Relaxed structures from a DFT study of these cases:
- Ge on In's site with added H near the interface of amorphous HfO2 on amorphous In3GaZn2O8
- Ge on In's site near the interface of amorphous HfO2 on amorphous In3GaZn2O8

They can include metastable forms and reference structures, such as a clean host or a free molecule. Learned potentials proposed many of the starting structures, and made any amorphous part.

A periodic cell (Ga10GeHf40In29O160Zn20, net moment 1 μB), relaxed in HSE06:
260
Lattice="11 0 0 0 11 0 0 0 26.6804" pbc="T T T"
O 4.33 5.767 0.326
In 1.706 9.221 0.263
O 5.023 0.012 0.545
O 3.463 8.271 0.732
Ga 0.821 4.051 0.751
O 10.5 5.374 0.934
In 9.633 1.803 0.957
Zn 5.021 1.868 1.091
O 0.398 7.763 1.123
O 7.014 5.302 1.424
Zn 6.897 7.391 1.414
O 7.424 9.633 1.463
O 8.852 7.334 1.595
In 9.595 9.38 1.8
In 1.874 0.915 1.93
O 0.572 2.57 1.919
O 0.679 10.187 1.909
O 1.921 5.031 1.982
In 4.827 9.497 1.961
In 3.642 6.505 2.099
Zn 7.185 0.413 2.2
In 8.872 5.248 2.346
O 3.524 2.13 2.419
Zn 5.899 4.103 2.378
Ga 0.709 6.429 2.397
O 9.203 0.395 2.5
O 6.394 2.256 2.532
O 9.124 3.186 2.788
O 5.366 7.606 2.761
O 3.086 10.386 2.953
Zn 2.994 3.793 3.266
O 2.097 7.323 3.269
O 4.584 5.001 3.422
O 5.766 10.688 3.533
O 10.482 5.929 3.669
In 1.508 9.214 3.703
Zn 4.219 0.842 3.811
O 10.241 9.086 3.909
Zn 7.709 2.377 3.989
In 10.951 3.362 3.988
O 7.873 5.613 4.236
O 0.607 1.289 4.307
In 9.904 0.112 4.529
In 5.766 6.536 4.622
In 9.219 7.363 4.675
O 1.825 3.897 4.782
O 7.261 8.069 4.901
O 7.979 0.643 5.016
In 6.607 9.916 5.307
O 3.453 1.333 5.464
O 9.746 3.665 5.64
O 3.826 6.823 5.648
O 7.019 3.048 5.715
Ga 8.038 4.624 5.839
O 1.808 9.123 5.769
In 1.499 1.234 6.216
In 2.592 5.192 6.203
O 6.272 5.461 6.324
O 4.689 9.673 6.283
O 10.646 0.047 6.541
Ga 3.365 8.387 6.459
O 9.862 7.93 6.564
Ga 4.193 0.374 6.853
Zn 5.448 3.56 6.874
In 7.537 1.393 7.025
Zn 0.267 9.196 6.954
O 7.277 10.334 7.255
O 5.471 1.527 7.447
O 8.758 5.346 7.433
O 0.924 5.49 7.356
O 3.781 4.205 7.528
In 10.478 3.963 7.65
O 2.637 0.217 7.789
O 0.813 2.292 7.908
Ga 9.113 7.066 7.951
O 9.02 2.309 8.085
Zn 6.439 6.016 8.128
O 2.97 7.942 8.268
In 10.299 0.621 8.563
O 6.327 4.097 8.81
O 7.511 7.553 8.759
Zn 1.269 6.614 8.851
O 0.417 9.714 8.881
In 6.895 9.629 9.128
O 10.411 7.104 9.334
Zn 2.03 2.114 9.406
Zn 5.319 1.194 9.465
In 2.528 9.953 9.5
In 4.348 4.396 9.588
O 7.191 1.284 9.728
O 5.193 6.44 9.685
O 8.921 10.119 9.672
O 4.731 10.302 9.706
In 7.994 3.385 9.782
O 9.977 4.302 9.768
O 3.949 2.417 9.888
O 2.691 5.729 10.034
Ge 3.587 7.343 9.991
Ga 10.248 8.893 10.203
O 10.367 1.24 10.511
O 1.944 8.092 10.579
O 2.2 0.587 10.691
Ga 9.708 5.943 10.816
O 1.629 3.145 11.102
In 6.861 7.087 11.097
O 6.506 9.117 11.136
In 8.443 0.649 11.243
O 7.93 5.31 11.161
O 9.047 7.718 11.296
In 10.629 3.085 11.631
Ga 4.995 10.058 11.748
Zn 0.69 0.358 11.824
O 8.523 2.761 11.776
In 3.572 1.946 11.935
O 10.943 9.541 11.871
O 4.074 4.152 11.979
In 2.084 4.93 12.043
O 10.894 5.323 12.106
O 5.421 0.869 12.237
O 3.295 9.611 12.356
O 5.442 6.783 12.608
In 1.612 8.379 12.746
Zn 8.077 4.283 12.944
O 8.207 10.704 13.01
O 10.867 1.518 13.132
In 9.24 8.805 13.105
Ga 5.003 5.135 13.223
O 2.295 6.487 13.43
O 2.68 1.179 13.602
O 6.388 4.059 13.741
O 10.822 7.612 13.811
O 5.433 9.842 13.772
O 1.224 3.957 13.871
O 7.827 7.743 14.083
Zn 5.944 7.991 14.06
Hf 6.441 0.444 14.237
Zn 3.385 10.369 14.226
O 9.299 4.703 14.371
Hf 0.131 5.705 14.362
Zn 9.84 0.764 14.701
Hf 1.234 2.111 14.678
O 2.224 8.714 14.849
O 4.357 5.29 14.972
O 5.248 1.935 15.098
O 8.142 0.435 15.39
Hf 3.155 6.97 15.436
O 0.541 10.988 15.367
O 10.449 2.479 15.64
Zn 8.369 6.743 15.566
Hf 5.862 3.903 15.736
O 4.93 7.96 15.722
O 1.555 5.838 15.954
O 2.478 2.43 16.242
O 10.091 6.009 16.241
O 3.18 10.755 16.224
O 5.945 10.823 16.242
O 7.549 2.818 16.339
O 7.02 5.451 16.348
Hf 9.298 3.933 16.387
Hf 1.43 9.762 16.614
Hf 4.381 1.24 16.84
O 7.668 7.951 17.061
Hf 5.84 8.962 17.216
Hf 7.809 0.931 17.313
O 4.742 3.4 17.328
O 2.567 7.791 17.383
O 10.852 8.318 17.388
O 0.131 4.112 17.62
Hf 0.675 6.446 17.705
O 9.497 10.691 17.659
Hf 2.005 3.33 17.93
O 8.655 4.663 18.199
O 5.977 1.292 18.346
O 9.253 2.064 18.282
Hf 7.106 6.034 18.327
Hf 9.074 8.82 18.331
O 5.353 7.412 18.454
O 4.508 9.908 18.541
O 7.255 10.03 18.549
O 1.337 10.695 18.462
O 3.388 1.923 18.681
O 2.196 5.167 18.77
O 0.91 2.137 19.143
Hf 10.512 0.56 19.226
O 6.006 4.827 19.323
Hf 5.263 3.015 19.437
Hf 10.043 3.667 19.433
Hf 3.617 8.138 19.358
O 10.691 5.87 19.53
O 8.375 7.191 19.489
O 1.485 7.705 19.769
O 10.037 9.496 19.998
Hf 5.927 10.711 20.045
Hf 2.525 0.666 20.063
O 6.825 2.452 20.539
O 4.527 1.034 20.733
O 9.85 1.927 20.719
O 8.714 4.497 20.737
Hf 1.529 5.772 20.663
O 3.628 6.588 20.68
O 2.736 9.693 20.734
O 5.115 9.057 20.937
O 0.672 0.179 21
O 0.484 3.988 21.052
Hf 9.304 6.338 21.133
O 4.31 3.694 21.152
Hf 0.722 9.074 21.192
O 7.351 10.67 21.408
O 2.321 1.919 21.709
O 0.101 6.97 21.911
Hf 7.491 3.492 22.015
Hf 0.345 2.139 22.064
O 8.048 7.603 22.104
Hf 4.394 5.486 22.224
O 6.409 5.211 22.396
Hf 4.159 2.14 22.645
O 2.265 5.626 22.555
Hf 3.917 9.132 22.578
Hf 8.216 9.518 22.664
O 1.969 8.553 22.825
O 10.227 9.405 22.803
O 4.207 0.026 23.13
O 8.846 5.344 23.092
O 6.196 2.357 23.285
O 8.884 2.604 23.301
O 4.804 7.368 23.29
O 4.039 4.039 23.638
O 0.608 0.661 23.729
O 0.422 3.231 23.821
Hf 7.26 6.58 23.797
Hf 1.343 6.864 23.821
O 7.286 8.637 24.268
O 8.612 10.897 24.275
Hf 9.719 4.193 24.549
O 3.21 1.817 24.571
Hf 7.531 1.693 24.685
Hf 10.516 10.241 24.689
O 10.929 5.9 24.916
O 3.736 9.193 24.858
O 6.133 0.183 24.962
O 5.754 5.793 25.003
O 2.803 6.297 25.055
O 0.585 8.496 25.245
Hf 4.122 0.104 25.262
Hf 1.17 1.892 25.258
O 8.047 3.487 25.512
O 8.404 6.247 25.497
Hf 3.843 4.332 25.599
Hf 4.484 7.383 25.579
Hf 7.301 9.866 26.062
O 10.841 0.566 26.2
O 10.594 3.112 26.213
O 9.304 9.133 26.228
O 2.161 3.501 26.287
Zn 6.77 4.692 26.292
O 5.263 3.2 26.433
Hf 10.024 7.096 26.362
O 2.368 0.274 26.514
O 6.034 8.295 26.552
O 7.933 0.947 26.666

A periodic cell (Ga10GeHf40In29O160Zn20, charge -1), relaxed in HSE06:
260
Lattice="11 0 0 0 11 0 0 0 26.6804" pbc="T T T"
O 4.329 5.768 0.32
In 1.704 9.233 0.261
O 5.024 0.015 0.538
Ga 0.821 4.059 0.748
O 3.459 8.275 0.721
O 10.497 5.379 0.923
In 9.629 1.809 0.953
Zn 5.029 1.874 1.098
O 0.39 7.774 1.118
O 7.015 5.296 1.423
Zn 6.89 7.387 1.415
O 7.42 9.643 1.46
O 8.843 7.336 1.581
In 9.594 9.382 1.791
In 1.875 0.931 1.944
O 0.574 2.58 1.911
O 0.68 10.2 1.901
O 1.922 5.041 1.975
In 4.828 9.502 1.959
In 3.643 6.507 2.095
Zn 7.188 0.402 2.246
In 8.875 5.25 2.347
O 3.532 2.144 2.431
Zn 5.913 4.111 2.414
Ga 0.712 6.44 2.393
O 9.208 0.4 2.486
O 6.411 2.264 2.522
O 9.14 3.191 2.793
O 5.361 7.609 2.754
O 3.089 10.396 2.935
Zn 3.001 3.804 3.291
O 2.1 7.339 3.253
O 4.587 5.015 3.427
O 5.761 10.687 3.539
O 10.479 5.945 3.657
In 1.507 9.227 3.693
Zn 4.211 0.836 3.83
O 10.231 9.088 3.885
Zn 7.723 2.389 3.987
In 10.968 3.37 4.007
O 7.873 5.613 4.232
O 0.629 1.294 4.292
In 9.912 0.118 4.515
In 5.74 6.551 4.65
In 9.201 7.37 4.663
O 1.827 3.96 4.787
O 7.241 8.074 4.879
O 7.977 0.64 4.986
In 6.6 9.917 5.332
O 3.454 1.341 5.476
O 7.045 3.048 5.706
O 9.775 3.695 5.657
O 3.809 6.858 5.668
O 1.806 9.192 5.743
Ga 8.05 4.629 5.843
In 1.498 1.19 6.231
In 2.588 5.222 6.26
O 6.272 5.454 6.324
O 4.683 9.695 6.279
O 10.625 0.056 6.51
O 9.851 7.932 6.535
Ga 3.335 8.425 6.495
Ga 4.199 0.391 6.88
Zn 5.469 3.543 6.888
Zn 0.256 9.191 6.934
In 7.569 1.383 7.01
O 7.336 10.323 7.253
O 5.509 1.519 7.442
O 8.745 5.352 7.436
O 3.802 4.201 7.531
O 0.977 5.524 7.473
In 10.518 3.995 7.676
O 2.659 0.252 7.832
O 0.822 2.294 7.893
Ga 9.102 7.091 7.945
O 9.036 2.293 8.088
Zn 6.5 5.972 8.139
O 2.917 8.027 8.278
In 10.311 0.591 8.572
O 6.354 4.019 8.798
O 7.506 7.577 8.757
O 0.449 9.765 8.803
Zn 1.346 6.734 8.971
In 7.001 9.693 9.178
O 10.358 7.037 9.287
Zn 2.071 2.03 9.367
Zn 5.355 1.192 9.481
In 2.535 9.846 9.52
In 4.353 4.391 9.585
O 7.239 1.13 9.726
O 5.294 6.346 9.696
O 9.046 10.052 9.742
O 4.755 10.317 9.713
In 8.02 3.334 9.773
O 10.001 4.262 9.769
O 3.975 2.41 9.877
O 2.784 5.814 10.136
Ge 3.844 7.369 10.179
Ga 10.49 8.83 10.283
O 10.429 1.255 10.505
O 1.317 8.118 10.611
O 2.225 0.535 10.678
Ga 9.753 5.936 10.789
O 1.676 3.127 11.096
O 7.977 5.288 11.149
In 6.96 7.09 11.076
O 6.514 9.1 11.152
In 8.556 0.596 11.259
O 9.125 7.695 11.339
In 10.655 3.091 11.592
Ga 4.961 10.039 11.698
O 8.526 2.726 11.75
Zn 0.758 0.396 11.88
In 3.552 1.943 11.92
O 4.088 4.121 12.004
In 2.108 4.933 12.04
O 10.911 5.284 12.107
O 10.841 9.7 12.064
O 5.371 0.852 12.247
O 3.251 9.545 12.303
O 5.49 6.755 12.571
In 1.518 8.369 12.728
Zn 8.102 4.255 12.916
O 8.127 10.723 13.025
O 10.837 1.571 13.14
In 9.213 8.819 13.124
Ga 5.039 5.119 13.206
O 2.285 6.495 13.441
O 2.62 1.134 13.568
O 6.42 4.05 13.748
O 10.784 7.574 13.84
O 5.372 9.83 13.762
O 1.26 3.956 13.884
Zn 5.913 7.986 14.024
O 7.8 7.789 14.125
Hf 6.41 0.424 14.199
Zn 3.351 10.335 14.179
O 9.29 4.696 14.374
Hf 0.128 5.684 14.358
Zn 9.814 0.784 14.686
Hf 1.22 2.114 14.673
O 2.193 8.715 14.849
O 4.37 5.293 14.952
O 5.236 1.937 15.092
O 8.119 0.453 15.387
Hf 3.139 6.961 15.407
O 0.509 10.997 15.375
Zn 8.37 6.737 15.555
O 10.446 2.488 15.653
Hf 5.856 3.9 15.728
O 4.912 7.951 15.708
O 1.556 5.825 15.962
O 2.475 2.427 16.237
O 10.084 6 16.249
O 3.161 10.757 16.21
O 5.927 10.812 16.233
O 7.021 5.447 16.347
O 7.537 2.823 16.357
Hf 9.286 3.935 16.389
Hf 1.416 9.768 16.592
Hf 4.368 1.234 16.822
O 7.656 7.941 17.066
Hf 5.828 8.954 17.196
Hf 7.795 0.93 17.302
O 4.731 3.403 17.324
O 2.555 7.786 17.386
O 10.837 8.315 17.387
O 0.124 4.112 17.627
Hf 0.667 6.447 17.699
O 9.483 10.687 17.657
Hf 1.998 3.329 17.921
O 8.647 4.662 18.208
O 5.963 1.288 18.339
O 9.247 2.059 18.283
Hf 7.097 6.033 18.32
Hf 9.061 8.818 18.326
O 5.339 7.407 18.445
O 4.497 9.9 18.534
O 7.241 10.025 18.541
O 1.327 10.692 18.461
O 3.379 1.922 18.675
O 2.191 5.162 18.774
O 0.904 2.136 19.14
Hf 10.503 0.557 19.218
O 5.997 4.827 19.322
Hf 3.6 8.133 19.333
Hf 5.253 3.013 19.424
Hf 10.037 3.663 19.43
O 10.684 5.87 19.532
O 8.365 7.189 19.49
O 1.471 7.704 19.768
O 10.026 9.493 19.997
Hf 5.919 10.707 20.032
Hf 2.515 0.663 20.051
O 6.818 2.455 20.53
O 4.52 1.033 20.725
O 9.844 1.922 20.719
O 8.713 4.494 20.742
Hf 1.521 5.771 20.658
O 3.619 6.592 20.674
O 2.731 9.69 20.726
O 5.115 9.06 20.938
O 0.666 0.177 20.996
O 4.303 3.695 21.145
O 0.479 3.986 21.052
Hf 9.298 6.339 21.129
Hf 0.714 9.074 21.186
O 7.346 10.673 21.396
O 2.315 1.918 21.701
O 0.093 6.971 21.912
Hf 7.478 3.494 22.008
Hf 0.34 2.137 22.058
O 8.042 7.607 22.101
Hf 4.387 5.489 22.213
O 6.402 5.216 22.389
Hf 4.151 2.14 22.634
O 2.259 5.629 22.552
Hf 3.912 9.135 22.568
Hf 8.209 9.524 22.656
O 1.963 8.556 22.82
O 10.22 9.406 22.799
O 4.2 0.028 23.123
O 8.839 5.351 23.092
O 6.186 2.359 23.277
O 8.875 2.61 23.295
O 4.797 7.369 23.285
O 4.034 4.043 23.63
O 0.604 0.663 23.725
O 0.415 3.231 23.816
Hf 7.254 6.586 23.794
Hf 1.339 6.869 23.816
O 7.277 8.645 24.262
O 8.607 10.903 24.263
Hf 9.713 4.196 24.543
O 3.202 1.821 24.56
Hf 7.526 1.698 24.679
Hf 10.509 10.244 24.683
O 10.923 5.904 24.91
O 3.734 9.199 24.854
O 6.128 0.187 24.953
O 5.75 5.795 25
O 2.798 6.303 25.051
O 0.582 8.502 25.242
Hf 4.118 0.111 25.258
Hf 1.165 1.894 25.256
O 8.04 3.496 25.505
O 8.397 6.258 25.492
Hf 3.841 4.334 25.591
Hf 4.479 7.389 25.575
Hf 7.294 9.877 26.063
O 10.837 0.568 26.194
O 10.588 3.116 26.208
O 9.297 9.139 26.22
O 2.155 3.509 26.276
Zn 6.756 4.688 26.294
O 5.256 3.19 26.414
Hf 10.017 7.1 26.358
O 2.367 0.287 26.511
O 6.032 8.297 26.55
O 7.937 0.953 26.648

A periodic cell (Ga10GeHHf40In29O160Zn20, charge +2), relaxed in r2SCAN:
261
Lattice="11 0 0 0 11 0 0 0 26.6804" pbc="T T T"
O 4.345 5.75 0.333
In 1.718 9.249 0.255
O 5.049 0.035 0.53
O 3.468 8.267 0.735
Ga 0.84 4.079 0.751
O 10.516 5.396 0.928
In 9.643 1.828 0.954
Zn 5.016 1.901 1.076
O 0.403 7.792 1.14
O 7.003 5.311 1.418
Zn 6.903 7.394 1.407
O 7.413 9.638 1.463
O 8.852 7.339 1.598
In 9.593 9.394 1.79
In 1.885 0.957 1.94
O 0.573 2.609 1.926
In 4.853 9.51 1.948
O 0.677 10.23 1.899
O 1.938 5.048 1.996
Zn 7.185 0.451 2.124
In 3.648 6.515 2.111
In 8.874 5.258 2.331
O 3.546 2.172 2.425
Zn 5.897 4.126 2.403
Ga 0.719 6.448 2.408
O 9.201 0.415 2.488
O 6.403 2.287 2.486
O 9.129 3.2 2.803
O 5.388 7.616 2.763
O 3.113 10.42 2.936
Zn 3.001 3.81 3.3
O 2.099 7.332 3.313
O 4.594 5.011 3.465
O 5.788 10.737 3.501
O 10.5 5.907 3.68
In 1.508 9.249 3.662
Zn 4.233 0.864 3.813
Zn 7.71 2.359 3.933
O 10.238 9.089 3.9
In 10.968 3.412 3.987
O 7.886 5.627 4.241
O 0.642 1.317 4.297
In 9.931 0.129 4.507
In 5.773 6.558 4.63
In 9.228 7.373 4.669
O 1.831 3.953 4.812
O 8.002 0.671 4.992
O 7.268 8.066 4.975
In 6.628 9.949 5.26
O 3.494 1.423 5.47
O 3.834 6.904 5.625
O 7.04 3.056 5.658
O 9.81 3.723 5.696
O 1.82 9.32 5.726
Ga 8.093 4.609 5.811
In 1.52 1.208 6.214
In 2.56 5.311 6.193
O 6.256 5.406 6.316
O 4.715 9.763 6.253
Ga 3.356 8.497 6.393
O 10.642 0.04 6.54
Zn 5.369 3.556 6.64
O 9.922 7.906 6.573
Ga 4.238 0.453 6.854
In 7.583 1.417 6.987
Zn 0.311 9.191 6.959
O 7.328 10.352 7.219
O 5.516 1.631 7.443
O 3.78 4.205 7.443
O 8.719 5.339 7.487
O 1.046 5.517 7.584
In 10.555 3.977 7.712
O 2.717 0.302 7.873
O 0.817 2.242 7.946
Ga 9.22 7.046 7.982
O 9.016 2.364 8.106
Zn 6.667 5.932 8.067
O 2.967 8.073 8.153
In 10.29 0.609 8.545
O 7.537 7.494 8.816
O 0.481 9.696 8.894
Zn 1.597 6.746 8.995
O 6.252 4.342 9.08
H 4.384 7.555 9.097
In 6.927 9.603 9.068
Zn 5.352 1.214 9.431
Zn 2.095 1.854 9.377
O 10.497 7.07 9.354
In 2.657 9.756 9.441
In 4.221 4.345 9.479
O 8.952 10.076 9.63
O 7.214 1.292 9.721
O 4.904 10.293 9.671
In 7.956 3.376 9.807
O 9.982 4.262 9.811
O 3.945 2.364 9.903
O 4.88 7.256 9.906
Ga 10.3 8.87 10.174
O 2.914 5.672 10.361
O 10.367 1.153 10.523
O 1.948 7.941 10.65
O 2.344 0.333 10.763
Ga 9.778 5.912 10.81
O 1.6 2.917 11.11
In 6.984 7.121 11.062
In 8.424 0.564 11.244
O 7.968 5.309 11.205
O 6.762 9.175 11.208
Ge 3.613 7.227 11.319
O 9.128 7.687 11.295
In 10.573 2.995 11.605
Ga 5.189 10.061 11.652
Zn 0.743 0.339 11.805
O 8.47 2.697 11.8
O 10.903 9.546 11.899
In 3.578 1.824 11.965
O 3.744 8.934 11.967
In 2.031 4.693 12.099
O 5.48 0.842 12.233
O 3.999 3.913 12.202
O 10.891 5.248 12.156
O 5.25 6.674 12.357
In 1.402 8.344 12.778
Zn 8.009 4.234 12.923
O 2.69 6.592 12.916
O 10.851 1.452 13.124
In 9.149 8.759 13.102
O 8.238 10.694 13.09
Ga 4.902 5.058 13.269
O 2.617 0.916 13.581
O 6.365 4.139 13.817
O 10.74 7.503 13.815
O 5.337 9.859 13.762
O 1.2 3.901 13.941
O 7.69 7.528 13.896
Zn 5.855 7.995 13.95
Hf 6.394 0.465 14.29
O 9.203 4.551 14.396
Hf 10.957 5.568 14.368
Zn 3.448 10.311 14.355
Zn 9.774 0.671 14.636
Hf 1.183 1.98 14.699
O 2.282 8.703 14.669
O 4.287 5.335 15.006
O 5.182 1.934 15.103
O 8.094 0.436 15.429
O 0.487 10.902 15.359
Zn 8.231 6.698 15.537
Hf 3.179 7.043 15.494
O 10.428 2.386 15.638
O 4.966 7.988 15.668
Hf 5.795 3.908 15.797
O 1.477 5.954 15.766
O 2.452 2.345 16.227
O 9.978 5.952 16.218
O 5.874 10.801 16.219
O 3.129 10.685 16.285
O 7.465 2.81 16.369
Hf 9.259 3.834 16.423
O 6.91 5.474 16.388
Hf 1.359 9.748 16.701
Hf 4.333 1.191 16.874
O 7.686 7.98 16.995
Hf 5.854 8.959 17.225
O 2.562 7.827 17.314
Hf 7.798 0.928 17.351
O 4.609 3.422 17.352
O 10.836 8.279 17.369
O 0.155 4.12 17.552
Hf 0.621 6.373 17.632
O 9.503 10.699 17.667
Hf 2.049 3.316 17.909
O 9.251 2.106 18.232
O 8.644 4.665 18.188
O 5.952 1.295 18.333
Hf 9.074 8.817 18.329
Hf 7.09 6.028 18.356
O 5.345 7.412 18.434
O 4.515 9.927 18.531
O 7.248 10.037 18.533
O 1.3 10.692 18.473
O 3.367 1.87 18.683
O 2.181 5.201 18.683
O 0.899 2.162 19.12
Hf 10.496 0.584 19.241
O 5.993 4.817 19.334
Hf 10.064 3.699 19.428
Hf 3.638 8.172 19.408
Hf 5.244 3.007 19.46
O 10.69 5.89 19.482
O 8.36 7.209 19.478
O 1.524 7.747 19.765
O 10.034 9.496 19.993
Hf 2.511 0.69 20.119
Hf 5.914 10.723 20.055
O 6.835 2.444 20.515
Hf 1.545 5.801 20.631
O 3.652 6.566 20.639
O 4.526 1.053 20.744
O 9.827 1.968 20.699
O 8.714 4.521 20.711
O 2.733 9.732 20.754
O 5.093 9.051 20.921
O 0.639 0.204 21.01
O 0.49 4.016 21.032
O 4.287 3.7 21.142
Hf 9.305 6.36 21.139
Hf 0.716 9.087 21.202
O 7.351 10.674 21.394
O 2.302 1.945 21.731
O 0.112 6.989 21.874
Hf 7.513 3.488 21.998
Hf 0.315 2.167 22.087
O 8.037 7.616 22.089
Hf 4.407 5.502 22.222
O 6.421 5.203 22.386
O 2.271 5.651 22.526
Hf 3.91 9.149 22.611
Hf 4.16 2.163 22.663
Hf 8.217 9.529 22.667
O 1.97 8.572 22.833
O 10.23 9.406 22.799
O 4.205 0.047 23.127
O 8.87 5.364 23.076
O 6.205 2.368 23.263
O 8.918 2.61 23.282
O 4.801 7.375 23.279
O 4.04 4.062 23.628
O 0.604 0.683 23.724
O 0.449 3.268 23.82
Hf 7.27 6.583 23.8
Hf 1.355 6.867 23.823
O 7.282 8.642 24.265
O 8.618 10.914 24.269
Hf 9.732 4.212 24.549
O 3.221 1.848 24.571
Hf 7.532 1.706 24.683
Hf 10.518 10.254 24.69
O 6.141 0.19 24.936
O 10.94 5.911 24.913
O 3.744 9.207 24.867
O 5.763 5.8 24.998
O 2.804 6.3 25.054
O 0.587 8.502 25.243
Hf 4.133 0.128 25.268
Hf 1.178 1.905 25.263
O 8.056 3.504 25.5
O 8.416 6.257 25.495
Hf 3.858 4.32 25.599
Hf 4.487 7.381 25.586
Hf 7.295 9.873 26.057
O 10.847 0.575 26.202
O 10.608 3.131 26.206
O 9.299 9.145 26.221
O 2.18 3.501 26.304
Zn 6.77 4.69 26.292
O 5.299 3.165 26.36
Hf 10.039 7.113 26.357
O 2.381 0.308 26.51
O 6.034 8.298 26.553
O 7.926 0.959 26.669
